Relaxed point defects in NbMg2Li3O6 (Fddd)

Each is one defect in a periodic cell, named by the atoms that it adds and removes. Nearby atoms may have rearranged, and its site needn't be the most stable one. Unless it was free, the lattice is the bulk crystal's, which may come from another functional.

One O vacancy (Li24Mg16Nb8O47, charge +1, atomic moments summing to 0.4 μB), loosely relaxed in r2SCAN:
95
Lattice="0 -4.3119 -8.872 5.8805 -8.6238 0 -5.8805 -8.6238 0" pbc="T T T"
Li -0.814 -18.351 -8.358
Li -3.668 -14.142 -8.289
Li 2.202 -13.976 -8.252
Li -0.72 -9.689 -8.262
O 2.247 -16.278 -8.08
O -0.788 -16.081 -8.1
Mg -0.755 -13.99 -8.089
O -0.672 -11.926 -8.092
O 5.22 -11.925 -8.086
O 2.135 -11.77 -8.099
O -3.768 -11.723 -8.064
Mg -3.622 -9.709 -8.135
Mg 2.208 -9.703 -8.096
O 2.281 -7.635 -8.102
O -0.821 -7.49 -8.097
Mg -0.772 -5.427 -8.112
Nb -2.186 -16.181 -6.666
Li 0.735 -15.917 -6.658
O -2.211 -14.17 -6.657
O 3.68 -14.168 -6.658
O 0.734 -13.871 -6.655
Nb -5.145 -11.989 -6.656
Nb 0.734 -11.845 -6.654
Li 3.678 -11.788 -6.667
O 0.735 -9.825 -6.657
O 3.723 -9.583 -6.689
Li 0.735 -7.626 -6.657
O 0.737 -5.321 -6.66
Li -2.207 -11.782 -6.646
O -2.251 -9.58 -6.626
Nb -2.223 -7.555 -6.646
Mg -0.787 -18.337 -5.182
O -0.777 -16.283 -5.232
O 2.259 -16.079 -5.209
Mg -3.636 -14.052 -5.203
Mg 2.223 -13.99 -5.223
O -3.75 -11.923 -5.232
O 2.141 -11.927 -5.218
O -0.667 -11.772 -5.214
O 5.238 -11.727 -5.248
Mg -0.739 -9.702 -5.213
O -0.811 -7.633 -5.212
O 2.293 -7.493 -5.218
Li -0.736 -13.97 -5.064
Li -3.594 -9.727 -4.957
Li 2.185 -9.687 -5.049
Li -0.74 -5.518 -5.021
Li 0.74 -16.186 -3.826
Li -2.183 -11.862 -3.779
Li 3.655 -11.848 -3.776
Li 0.748 -7.583 -3.794
O -2.264 -14.1 -3.666
O 0.803 -13.924 -3.662
Mg 0.739 -11.847 -3.65
O -5.212 -9.778 -3.677
O 0.668 -9.775 -3.658
O -2.27 -5.475 -3.66
O 0.81 -5.306 -3.686
Mg 0.738 -3.228 -3.658
O -2.138 -9.62 -3.648
O 3.736 -9.624 -3.649
Mg -2.21 -7.552 -3.636
Mg 3.684 -7.55 -3.65
O -0.735 -16.313 -2.217
Li -0.742 -14.009 -2.248
Nb 2.197 -14.015 -2.233
O -3.675 -11.999 -2.231
O 2.206 -11.998 -2.22
O -0.732 -11.718 -2.222
Li -3.663 -9.697 -2.201
Nb -0.725 -9.703 -2.209
Li 2.211 -9.701 -2.216
Nb 5.154 -9.701 -2.217
O -0.737 -7.685 -2.216
O -3.675 -7.406 -2.203
O 2.204 -7.404 -2.223
Li -0.747 -5.388 -2.218
Nb 2.195 -5.388 -2.229
O -0.734 -3.092 -2.231
Mg 0.732 -16.161 -0.786
O 0.802 -14.089 -0.763
O -2.275 -13.934 -0.796
Mg -2.202 -11.861 -0.804
Mg 3.668 -11.864 -0.795
O -2.145 -9.788 -0.777
O 3.739 -9.788 -0.782
O -5.218 -9.618 -0.765
O 0.665 -9.61 -0.771
Mg 0.73 -7.538 -0.79
O 0.802 -5.464 -0.787
O -2.263 -5.309 -0.791
Li 3.651 -7.555 -0.663
Li -2.185 -7.534 -0.663
Li 0.729 -11.876 -0.617
Li 0.722 -3.272 -0.647

One interstitial O atom (Li24Mg16Nb8O49, charge -2), loosely relaxed in r2SCAN:
97
Lattice="0 -4.3119 -8.872 5.8805 -8.6238 0 -5.8805 -8.6238 0" pbc="T T T"
O 1.911 -11.351 -8.489
Li -0.764 -18.329 -8.262
Li 2.045 -14.281 -8.33
Li -3.685 -14.063 -8.247
Li -0.707 -9.848 -8.212
O 2.324 -16.246 -8.067
O -0.809 -16.079 -8.123
Mg -0.768 -13.972 -8.097
O -0.643 -11.956 -8.125
O 5.235 -11.933 -8.076
O -3.74 -11.752 -8.148
Mg -3.658 -9.688 -8.109
Mg 2.134 -9.532 -8.099
O 2.266 -7.557 -8.099
O -0.768 -7.512 -8.142
Mg -0.753 -5.396 -8.014
O 2.694 -12.991 -7.152
Nb 1.054 -11.981 -6.821
O 0.768 -18.455 -6.667
Nb -2.16 -16.137 -6.653
O -2.23 -14.152 -6.676
Nb -5.065 -11.855 -6.676
Li -2.013 -11.827 -6.653
O -2.162 -9.692 -6.677
O 3.707 -9.549 -6.69
O 0.84 -5.217 -6.697
Li 0.793 -16.061 -6.64
O 0.57 -13.993 -6.603
O 0.815 -9.889 -6.642
Nb -2.071 -7.665 -6.619
Li 0.767 -7.519 -6.611
Li 3.81 -11.648 -6.52
O -1.698 -5.855 -6.304
Mg 2.374 -13.979 -5.37
Mg -0.65 -9.886 -5.284
Mg -0.691 -18.302 -5.23
O -0.798 -16.261 -5.21
O 2.314 -16.122 -5.233
Mg -3.646 -13.991 -5.216
O -3.709 -11.908 -5.224
O -0.601 -11.865 -5.239
O 5.26 -11.739 -5.216
O -0.719 -7.91 -5.159
O 2.288 -7.45 -5.235
Li -0.689 -13.86 -5.129
O 2.155 -11.817 -5.077
Li 2.173 -9.772 -5.101
Li -3.626 -9.726 -5.086
Li -0.669 -5.201 -4.931
Li 0.764 -16.119 -3.851
Li 0.741 -7.638 -3.862
Li -2.17 -11.908 -3.836
Li 3.626 -11.742 -3.771
O -2.276 -14.071 -3.67
O 0.827 -13.958 -3.672
Mg 0.724 -11.889 -3.708
O -5.212 -9.76 -3.653
O -2.158 -9.696 -3.658
O 3.743 -9.596 -3.662
Mg -2.19 -7.581 -3.686
Mg 3.658 -7.516 -3.654
O 0.814 -5.234 -3.715
Mg 0.764 -3.186 -3.658
O 0.685 -9.812 -3.621
O -2.24 -5.473 -3.646
Nb 2.209 -14.023 -2.262
O -3.675 -11.943 -2.251
Nb -0.747 -9.742 -2.261
O -0.795 -7.72 -2.262
O 2.109 -7.366 -2.329
Li -0.762 -5.222 -2.266
O -0.765 -3.066 -2.258
O -0.741 -16.293 -2.243
Li -0.773 -13.988 -2.235
O 2.189 -12.005 -2.193
O -0.733 -11.752 -2.218
Li -3.679 -9.737 -2.227
Li 2.166 -9.735 -2.222
Nb 5.133 -9.662 -2.207
O -3.688 -7.416 -2.237
Nb 2.174 -5.38 -2.201
Mg 0.591 -7.482 -0.896
O 0.677 -5.282 -0.932
Mg 0.707 -16.148 -0.8
O 0.79 -14.086 -0.788
O -2.299 -13.834 -0.816
Mg 3.688 -11.883 -0.778
Mg -2.236 -11.817 -0.806
O -2.155 -9.778 -0.79
O 3.734 -9.809 -0.766
O -5.234 -9.606 -0.773
O 0.649 -9.618 -0.804
O -2.283 -5.318 -0.794
Li 0.684 -11.95 -0.685
Li -2.231 -7.573 -0.654
Li 0.69 -3.226 -0.677
Li 3.484 -7.811 -0.227

One interstitial Mg atom (Li24Mg17Nb8O48, charge +1, atomic moments summing to 0.9 μB), loosely relaxed in r2SCAN:
97
Lattice="0 -4.3119 -8.872 5.8805 -8.6238 0 -5.8805 -8.6238 0" pbc="T T T"
Li -0.742 -18.347 -8.229
O 2.203 -16.273 -8.15
Mg 2.051 -14.302 -8.231
Li -3.65 -14.008 -8.235
Li -0.751 -9.724 -8.241
O -0.829 -16.127 -8.085
Mg -0.795 -14.029 -8.078
O -0.692 -11.964 -8.08
O 5.226 -11.96 -8.112
O -3.762 -11.802 -8.073
O 2.12 -11.817 -8.106
Mg -3.679 -9.718 -8.077
Mg 2.195 -9.742 -8.083
O 2.256 -7.674 -8.077
O -0.792 -7.564 -8.09
Mg -0.572 -5.588 -8.054
Li 3.634 -12.712 -7.998
O 3.604 -14.117 -6.784
Nb -2.224 -16.192 -6.654
O 0.748 -13.927 -6.709
O 0.718 -18.474 -6.638
Li 0.711 -16.307 -6.619
O -2.227 -14.18 -6.645
Nb -5.153 -11.867 -6.639
Li -2.241 -11.86 -6.644
Nb 0.669 -11.855 -6.621
O 0.735 -9.861 -6.632
O -2.222 -9.677 -6.626
O 3.659 -9.602 -6.61
Li 0.739 -7.684 -6.604
Nb -2.197 -7.644 -6.617
O 0.737 -5.264 -6.617
Li 3.61 -11.482 -6.219
Mg -0.712 -18.303 -5.183
O -0.813 -16.265 -5.203
O 2.263 -16.111 -5.213
Mg -3.693 -14.04 -5.217
Mg 2.211 -14.036 -5.238
O -3.771 -11.954 -5.192
O 2.107 -11.96 -5.19
O -0.696 -11.814 -5.195
O 5.195 -11.762 -5.183
Mg -0.757 -9.722 -5.197
O -0.766 -7.665 -5.161
O 2.263 -7.498 -5.2
Li -0.738 -14.08 -5.056
Li -3.667 -9.762 -5.046
Li 2.151 -9.642 -5.014
Li -0.737 -5.416 -5.05
Li 0.73 -16.16 -3.786
Li -2.219 -11.907 -3.795
Li 0.719 -7.565 -3.783
O -2.296 -14.107 -3.656
O 0.792 -13.964 -3.665
Li 3.658 -11.9 -3.711
Mg -2.209 -7.569 -3.652
Mg 3.665 -7.555 -3.661
O -2.281 -5.493 -3.662
Mg 0.731 -11.885 -3.631
O -5.238 -9.794 -3.614
O 0.652 -9.815 -3.632
O -2.154 -9.655 -3.635
O 3.726 -9.632 -3.618
O 0.772 -5.322 -3.65
Mg 0.703 -3.245 -3.634
Li 2.177 -9.686 -2.26
O -0.746 -16.323 -2.213
Li -0.741 -13.972 -2.247
Nb 2.195 -14.047 -2.222
O -3.705 -12.014 -2.203
O 2.203 -12.033 -2.21
O -0.749 -11.759 -2.202
Li -3.698 -9.719 -2.188
Nb -0.771 -9.727 -2.217
Nb 5.129 -9.718 -2.193
O -0.743 -7.712 -2.199
O -3.682 -7.441 -2.214
O 2.207 -7.418 -2.217
Li -0.76 -5.476 -2.212
Nb 2.163 -5.39 -2.233
O -0.765 -3.099 -2.194
Li 3.747 -7.281 -0.937
Mg 0.739 -16.191 -0.778
O 0.785 -14.121 -0.779
O -2.287 -13.961 -0.783
Mg -2.226 -11.891 -0.777
Mg 3.678 -11.935 -0.767
O -2.152 -9.82 -0.761
O -5.214 -9.65 -0.767
Mg 0.721 -7.563 -0.781
O 0.788 -5.497 -0.774
O -2.28 -5.363 -0.778
Li 0.644 -12.037 -0.684
O 3.71 -9.785 -0.678
O 0.669 -9.645 -0.743
Li -2.21 -7.53 -0.626
Li 0.727 -3.33 -0.635

One interstitial Nb atom (Li24Mg16Nb9O48, charge +4, atomic moments summing to 0.9 μB), loosely relaxed in r2SCAN:
97
Lattice="0 -4.3119 -8.872 5.8805 -8.6238 0 -5.8805 -8.6238 0" pbc="T T T"
Li -0.767 -9.715 -8.259
Nb 2.168 -14.165 -8.158
Li -3.694 -14.117 -8.155
O 2.177 -16.255 -8.14
Mg -0.862 -14.067 -8.057
O -0.673 -12.021 -8.056
O 2.115 -11.989 -8.115
O 5.237 -11.978 -8.104
Mg -3.696 -9.776 -8.06
Mg 2.218 -9.716 -8.084
O -0.873 -7.473 -8.073
Mg -0.666 -5.426 -8.051
O -0.837 -16.13 -8.034
O -3.725 -11.837 -8.04
O 2.236 -7.646 -8.038
Li -0.655 -18.07 -7.915
O 3.637 -14.094 -6.658
O 0.784 -13.99 -6.704
O 0.724 -9.883 -6.66
O 0.731 -18.477 -6.608
Nb -2.268 -16.198 -6.586
O -2.226 -14.187 -6.591
Li -2.271 -11.982 -6.632
Nb -5.164 -11.895 -6.617
Nb 0.636 -11.789 -6.578
Li 3.687 -11.818 -6.608
O -2.219 -9.595 -6.632
O 3.651 -9.612 -6.623
Nb -2.185 -7.638 -6.589
Li 0.725 -7.493 -6.612
O 0.712 -5.291 -6.602
Li 0.667 -16.308 -6.514
Mg -0.779 -18.368 -5.199
O 2.258 -16.082 -5.227
Mg -3.706 -14.049 -5.173
O -3.768 -11.969 -5.18
O 2.086 -11.987 -5.228
O -0.703 -11.837 -5.195
O 5.193 -11.803 -5.184
Mg -0.766 -9.719 -5.18
O -0.822 -7.664 -5.179
O 2.232 -7.513 -5.161
O -0.837 -16.295 -5.148
Mg 2.201 -14.024 -5.123
Li -3.7 -9.783 -5.076
Li -0.806 -14.14 -5.013
Li 2.202 -9.696 -5.029
Li -0.734 -5.389 -5.003
Li 0.729 -16.141 -3.796
Li -2.279 -11.919 -3.793
Li 3.667 -11.928 -3.778
Li 0.728 -7.594 -3.756
O -2.31 -14.127 -3.619
O 0.764 -13.96 -3.647
Mg 0.739 -11.883 -3.623
O -5.218 -9.809 -3.636
O 0.631 -9.833 -3.633
O -2.172 -9.677 -3.649
O 3.726 -9.663 -3.591
Mg -2.237 -7.564 -3.62
Mg 3.646 -7.577 -3.587
O -2.301 -5.502 -3.618
O 0.759 -5.349 -3.616
Mg 0.711 -3.304 -3.639
Li -0.793 -13.717 -2.457
Li 2.161 -9.84 -2.345
Nb 5.212 -9.759 -2.267
Nb 2.16 -14.068 -2.184
O -3.714 -12.028 -2.19
O 2.18 -12.048 -2.193
O -0.757 -11.77 -2.199
Li -3.672 -9.876 -2.186
Nb -0.831 -9.751 -2.243
O -0.771 -7.756 -2.186
O -3.695 -7.455 -2.224
O 2.155 -7.448 -2.183
Li -0.776 -5.455 -2.213
Nb 2.145 -5.417 -2.193
O -0.765 -3.117 -2.186
O -0.807 -16.389 -2.058
Mg 3.697 -11.977 -0.814
O -2.158 -9.836 -0.761
Li 3.415 -7.853 -0.767
Mg 0.653 -7.556 -0.788
Li -0.927 -15.069 -0.692
O 0.738 -14.182 -0.748
O -2.308 -13.941 -0.742
Li 0.617 -12.018 -0.671
Mg -2.241 -11.901 -0.74
O 3.619 -9.835 -0.667
O -5.232 -9.735 -0.747
O 0.668 -9.696 -0.714
Mg -4.973 -7.742 -0.74
O 0.778 -5.52 -0.722
O -2.318 -5.369 -0.741
Li -2.198 -7.567 -0.601
Li 0.728 -3.257 -0.595

O in place of one Li atom (Li23Mg16Nb8O49, charge +1), loosely relaxed in r2SCAN:
96
Lattice="0 -4.3119 -8.872 5.8805 -8.6238 0 -5.8805 -8.6238 0" pbc="T T T"
Li -0.753 -18.331 -8.227
Li -3.669 -14.025 -8.23
Li 2.191 -13.989 -8.193
Li -0.734 -9.707 -8.201
O 2.265 -16.236 -8.11
O -0.807 -16.077 -8.117
Mg -0.75 -14.002 -8.064
O -0.677 -11.926 -8.076
O 5.207 -11.94 -8.107
O -3.741 -11.772 -8.106
O 2.124 -11.786 -8.079
Mg -3.692 -9.695 -8.075
Mg 2.21 -9.718 -8.078
O 2.255 -7.658 -8.122
O -0.797 -7.461 -8.119
Mg -0.73 -5.39 -8.097
Nb -2.207 -16.18 -6.682
O -2.224 -14.165 -6.673
O 3.67 -14.133 -6.667
Li 3.668 -11.876 -6.654
O 0.729 -9.826 -6.659
O 3.679 -9.583 -6.663
O -2.205 -9.546 -6.671
Li 0.741 -7.554 -6.674
Nb -2.214 -7.531 -6.654
O 0.739 -5.262 -6.68
O 0.739 -18.482 -6.641
Li 0.725 -16.152 -6.56
O 0.716 -13.862 -6.627
Nb -5.142 -11.874 -6.629
Li -2.213 -11.839 -6.627
Nb 0.717 -11.844 -6.627
O -0.846 -16.271 -5.264
O 2.3 -16.067 -5.257
Mg -0.716 -18.319 -5.221
Mg -3.663 -14.059 -5.241
Mg 2.172 -14.015 -5.209
O -3.74 -11.996 -5.224
O 2.142 -11.898 -5.211
O 5.202 -11.827 -5.222
O -0.685 -11.713 -5.211
Mg -0.753 -9.661 -5.227
O -0.807 -7.598 -5.217
O 2.265 -7.492 -5.227
Li 2.193 -9.648 -5.124
Li -0.73 -5.455 -5.112
Li -0.692 -14.106 -5.026
Li -3.737 -9.625 -5.032
Li 3.675 -11.88 -3.922
Li 0.73 -7.546 -3.854
Li -2.211 -11.841 -3.834
O -2.248 -14.131 -3.661
Mg 0.716 -11.714 -3.674
O -5.217 -10.018 -3.651
O -2.177 -9.587 -3.654
Mg 3.699 -7.567 -3.701
Mg -2.247 -7.527 -3.688
O 0.818 -5.394 -3.664
Mg 0.746 -3.379 -3.676
O 0.793 -13.7 -3.639
O 0.638 -9.699 -3.649
O 3.802 -9.603 -3.63
O -2.341 -5.485 -3.624
O 0.722 -16.168 -3.238
O -0.477 -16.264 -2.364
O -3.954 -7.452 -2.362
Li -0.737 -13.815 -2.244
Nb 2.133 -13.789 -2.235
O -3.675 -12.049 -2.227
O 2.217 -11.873 -2.184
O -0.752 -11.674 -2.219
Li -3.699 -9.86 -2.248
Nb 5.201 -9.923 -2.241
Nb -0.781 -9.661 -2.206
Li 2.23 -9.591 -2.19
O -0.831 -7.639 -2.175
O 2.283 -7.456 -2.18
Li -0.77 -5.498 -2.197
Nb 2.242 -5.438 -2.218
O -0.76 -3.219 -2.195
O 0.797 -14.099 -0.797
O -2.248 -13.95 -0.783
Mg -2.22 -11.857 -0.786
O -2.176 -9.769 -0.776
O 3.786 -9.742 -0.809
O -5.217 -9.605 -0.816
O 0.638 -9.595 -0.771
Mg 0.727 -7.546 -0.77
O 0.814 -5.498 -0.784
O -2.33 -5.346 -0.802
Mg 0.728 -16.167 -0.683
Mg 3.672 -11.854 -0.72
Li 0.706 -11.724 -0.55
Li 0.743 -3.394 -0.572
Li 3.583 -7.579 -0.492
Li -2.123 -7.5 -0.481

O in place of one Li atom (Li23Mg16Nb8O49, charge +3), loosely relaxed in r2SCAN:
96
Lattice="0 -4.3119 -8.872 5.8805 -8.6238 0 -5.8805 -8.6238 0" pbc="T T T"
Li -3.681 -13.95 -8.335
Li -0.735 -9.792 -8.318
Li -0.723 -18.305 -8.245
O 2.335 -16.266 -8.163
O -0.868 -16.093 -8.15
Li 2.173 -14.043 -8.228
Mg -0.705 -14.016 -8.06
O 5.204 -11.979 -8.093
O -0.675 -11.909 -8.079
O -3.748 -11.809 -8.096
O 2.135 -11.749 -8.073
Mg -3.718 -9.713 -8.081
Mg 2.198 -9.726 -8.11
O 2.216 -7.615 -8.117
O -0.759 -7.487 -8.127
Mg -0.741 -5.382 -8.125
Nb -2.287 -16.175 -6.831
Nb -2.13 -7.556 -6.832
O 0.707 -18.56 -6.67
O 3.624 -14.211 -6.655
Nb -5.136 -11.957 -6.655
Li 3.668 -11.853 -6.676
O 0.711 -9.773 -6.654
O 0.75 -5.33 -6.672
O -2.129 -14.195 -6.59
O 0.743 -13.788 -6.642
Li -2.207 -11.847 -6.648
Nb 0.722 -11.784 -6.646
O -2.289 -9.543 -6.606
O 3.71 -9.521 -6.642
Li 0.733 -7.588 -6.605
O 0.739 -16.198 -6.047
O -0.389 -16.255 -5.263
O 1.865 -16.112 -5.266
Mg -0.741 -18.45 -5.239
Mg -3.636 -14.056 -5.195
Mg 2.201 -13.902 -5.23
O -3.737 -11.986 -5.213
O 2.135 -11.874 -5.213
O 5.206 -11.854 -5.224
O -0.681 -11.74 -5.202
Mg -0.781 -9.676 -5.185
O -0.937 -7.614 -5.203
O 2.394 -7.494 -5.199
Li -0.767 -13.823 -5.036
Li -3.641 -9.906 -5.027
Li 2.221 -9.669 -5.037
Li -0.765 -5.44 -5.039
Li -2.202 -11.861 -3.782
Li 3.666 -11.86 -3.831
O 0.788 -13.929 -3.675
O -5.205 -9.814 -3.69
O 3.79 -9.568 -3.71
Li 0.738 -7.559 -3.716
O -2.327 -5.543 -3.71
O 0.807 -5.359 -3.661
Mg 0.723 -3.287 -3.661
O -2.258 -14.135 -3.637
Mg 0.739 -11.822 -3.648
O 0.659 -9.743 -3.645
O -2.156 -9.595 -3.633
Li 0.722 -16.122 -3.524
Mg -2.131 -7.551 -3.535
Mg 3.588 -7.559 -3.536
O 2.216 -12.006 -2.263
O -0.739 -3.101 -2.251
O -0.733 -16.311 -2.234
Li -0.755 -13.994 -2.213
Nb 2.191 -14.009 -2.206
O -3.688 -12.011 -2.235
O -0.736 -11.713 -2.236
Li -3.662 -9.7 -2.24
Nb -0.718 -9.706 -2.18
Li 2.197 -9.681 -2.191
Nb 5.161 -9.713 -2.232
O -0.713 -7.679 -2.176
O -3.693 -7.416 -2.231
O 2.183 -7.422 -2.171
Li -0.726 -5.447 -2.216
Nb 2.193 -5.4 -2.206
Mg -2.206 -11.857 -0.86
Mg 3.668 -11.868 -0.872
Mg 0.72 -16.17 -0.774
O 0.793 -14.103 -0.787
O -2.287 -13.922 -0.769
O -2.141 -9.784 -0.767
O 3.753 -9.805 -0.804
O -5.21 -9.624 -0.802
O 0.673 -9.634 -0.752
Mg 0.74 -7.556 -0.757
O 0.793 -5.464 -0.776
O -2.275 -5.317 -0.801
Li 0.731 -3.261 -0.714
Li 0.724 -11.854 -0.553
Li -2.204 -7.569 -0.611
Li 3.667 -7.537 -0.615

O in place of one Li atom (Li23Mg16Nb8O49, charge +2, atomic moments summing to 0.9 μB), loosely relaxed in r2SCAN:
96
Lattice="0 -4.3119 -8.872 5.8805 -8.6238 0 -5.8805 -8.6238 0" pbc="T T T"
Li -3.681 -13.943 -8.32
Li -0.737 -9.792 -8.309
Li -0.719 -18.321 -8.231
O 2.334 -16.267 -8.164
O -0.869 -16.089 -8.152
Li 2.174 -14.034 -8.219
Mg -0.702 -14.008 -8.05
O 5.202 -11.987 -8.096
O -0.68 -11.901 -8.083
O -3.741 -11.82 -8.101
O 2.141 -11.745 -8.076
Mg -3.721 -9.719 -8.07
Mg 2.194 -9.726 -8.102
O 2.219 -7.615 -8.123
O -0.757 -7.489 -8.132
Mg -0.733 -5.381 -8.123
Nb -2.286 -16.169 -6.821
Nb -2.131 -7.562 -6.828
O 0.716 -18.592 -6.656
O 3.621 -14.215 -6.655
Nb -5.139 -11.947 -6.657
Li 3.67 -11.861 -6.673
O 0.716 -9.763 -6.652
O 0.748 -5.338 -6.671
O -2.132 -14.196 -6.591
O 0.739 -13.762 -6.634
Li -2.208 -11.848 -6.646
Nb 0.721 -11.785 -6.642
O -2.284 -9.538 -6.605
O 3.717 -9.518 -6.644
Li 0.732 -7.575 -6.61
O 0.735 -16.191 -6.061
O -0.4 -16.259 -5.27
O 1.867 -16.096 -5.271
Mg -0.729 -18.454 -5.241
Mg -3.644 -14.057 -5.201
Mg 2.194 -13.902 -5.23
O -3.736 -11.993 -5.212
O 2.141 -11.87 -5.207
O 5.201 -11.861 -5.221
O -0.684 -11.732 -5.198
Mg -0.775 -9.671 -5.19
O -0.941 -7.611 -5.203
O 2.4 -7.496 -5.195
Li -0.765 -5.445 -5.053
Li -0.759 -13.818 -5.043
Li -3.655 -9.91 -5.043
Li 2.223 -9.667 -5.045
Li -2.206 -11.853 -3.79
Li 3.67 -11.869 -3.832
O 0.784 -13.921 -3.667
Mg 0.738 -11.82 -3.65
O -5.202 -9.823 -3.684
O 3.792 -9.572 -3.71
Li 0.734 -7.56 -3.713
O -2.329 -5.54 -3.708
O 0.804 -5.364 -3.66
Mg 0.723 -3.29 -3.668
O -2.257 -14.138 -3.637
O 0.662 -9.74 -3.644
O -2.156 -9.59 -3.634
Li 0.72 -16.122 -3.527
Mg 3.596 -7.564 -3.539
Mg -2.136 -7.546 -3.537
O 2.213 -12.003 -2.257
O -0.737 -3.112 -2.25
O -0.731 -16.317 -2.231
Li -0.751 -13.994 -2.214
Nb 2.18 -14.004 -2.214
O -3.688 -12.012 -2.237
O -0.735 -11.71 -2.237
Li -3.664 -9.694 -2.244
Nb -0.724 -9.707 -2.189
Li 2.197 -9.695 -2.184
Nb 5.172 -9.725 -2.239
O -0.715 -7.677 -2.174
O -3.697 -7.416 -2.233
O 2.186 -7.423 -2.169
Li -0.732 -5.439 -2.213
Nb 2.194 -5.396 -2.212
Mg -2.205 -11.855 -0.864
Mg 3.67 -11.871 -0.876
Mg 0.724 -16.174 -0.776
O 0.791 -14.107 -0.779
O -2.287 -13.919 -0.768
O -2.14 -9.783 -0.766
O 3.758 -9.812 -0.805
O -5.205 -9.631 -0.801
Mg 0.738 -7.553 -0.757
O 0.794 -5.461 -0.775
O -2.28 -5.318 -0.8
O 0.668 -9.631 -0.748
Li 0.731 -3.259 -0.72
Li 0.726 -11.853 -0.552
Li -2.209 -7.558 -0.613
Li 3.67 -7.55 -0.61

O in place of one Mg atom (Li24Mg15Nb8O49, charge +2), loosely relaxed in r2SCAN:
96
Lattice="0 -4.3119 -8.872 5.8805 -8.6238 0 -5.8805 -8.6238 0" pbc="T T T"
Li -3.632 -14.107 -8.285
Li -0.721 -18.35 -8.158
Li 2.177 -14.018 -8.242
Li -0.735 -9.664 -8.248
O 2.234 -16.236 -8.065
O -0.782 -16.078 -8.055
Mg -0.72 -13.996 -8.085
O -0.657 -11.926 -8.1
O -3.702 -11.782 -8.135
O 2.148 -11.759 -8.12
Mg -3.679 -9.655 -8.086
O 2.286 -7.618 -8.072
O -0.823 -7.471 -8.124
Mg -0.734 -5.398 -8.091
O 5.228 -11.947 -8.028
Mg 2.21 -9.691 -8.04
Li 3.59 -11.96 -6.808
Li 0.741 -16.006 -6.656
O -2.209 -14.139 -6.662
O 3.683 -14.139 -6.664
O 0.747 -13.861 -6.659
Nb -4.954 -11.895 -6.701
Li -2.119 -11.865 -6.661
Nb 0.732 -11.843 -6.667
O -2.217 -9.551 -6.663
O 0.709 -18.548 -6.593
Nb -2.201 -16.14 -6.626
O 0.738 -9.828 -6.644
O 3.706 -9.551 -6.615
Li 0.737 -7.599 -6.627
Nb -2.21 -7.545 -6.633
O 0.702 -5.242 -6.596
O -3.641 -11.955 -5.311
Mg -0.702 -18.219 -5.202
O -0.819 -16.176 -5.174
O 2.268 -16.056 -5.218
Mg -3.669 -14.001 -5.203
Mg 2.221 -13.985 -5.23
O 2.16 -11.922 -5.233
O -0.655 -11.774 -5.226
Mg -0.75 -9.709 -5.218
O -0.811 -7.633 -5.206
O 2.253 -7.441 -5.204
Li -0.744 -13.97 -5.06
Li 2.214 -9.712 -5.092
Li -0.746 -5.583 -5.091
Li -3.705 -9.781 -5.004
O 5.244 -11.891 -4.862
Li 0.77 -16.079 -3.874
Li -2.266 -11.821 -3.816
Li 3.455 -11.776 -3.789
Li 0.753 -7.704 -3.802
O 0.804 -13.906 -3.653
Mg 0.717 -11.848 -3.653
O 0.664 -9.781 -3.659
O -5.231 -9.567 -3.659
O -2.145 -9.645 -3.651
O 3.766 -9.61 -3.659
Mg 3.599 -7.466 -3.656
O -2.273 -5.491 -3.654
O 0.725 -5.374 -3.652
O 0.12 -3.442 -3.699
O -2.313 -14.026 -3.64
Mg -2.244 -7.583 -3.637
O -0.679 -3.249 -2.617
Li -3.699 -9.883 -2.27
Nb 5.197 -9.484 -2.262
O 2.139 -7.322 -2.274
O -0.799 -16.211 -2.158
Nb 2.212 -14.011 -2.227
Li -0.718 -13.9 -2.209
O 2.226 -11.969 -2.233
O -0.717 -11.724 -2.188
Li 2.214 -9.792 -2.215
Nb -0.732 -9.705 -2.206
O -0.758 -7.684 -2.211
O -3.697 -7.376 -2.203
Li -0.766 -5.619 -2.19
O -3.626 -11.952 -2.112
Nb 2.237 -5.232 -2.149
O 3.804 -9.888 -0.863
Mg 0.749 -16.128 -0.763
O 0.814 -14.079 -0.753
O -2.122 -9.785 -0.76
O -5.222 -9.642 -0.801
O 0.684 -9.61 -0.785
Mg 0.752 -7.525 -0.806
O 0.798 -5.422 -0.777
O -2.266 -5.267 -0.785
O -2.26 -13.938 -0.742
Mg 3.567 -11.856 -0.707
Mg -2.132 -11.838 -0.72
Li -2.181 -7.587 -0.659
Li 0.716 -11.863 -0.616
Li 3.688 -7.405 -0.57
Li 0.801 -3.234 -0.536
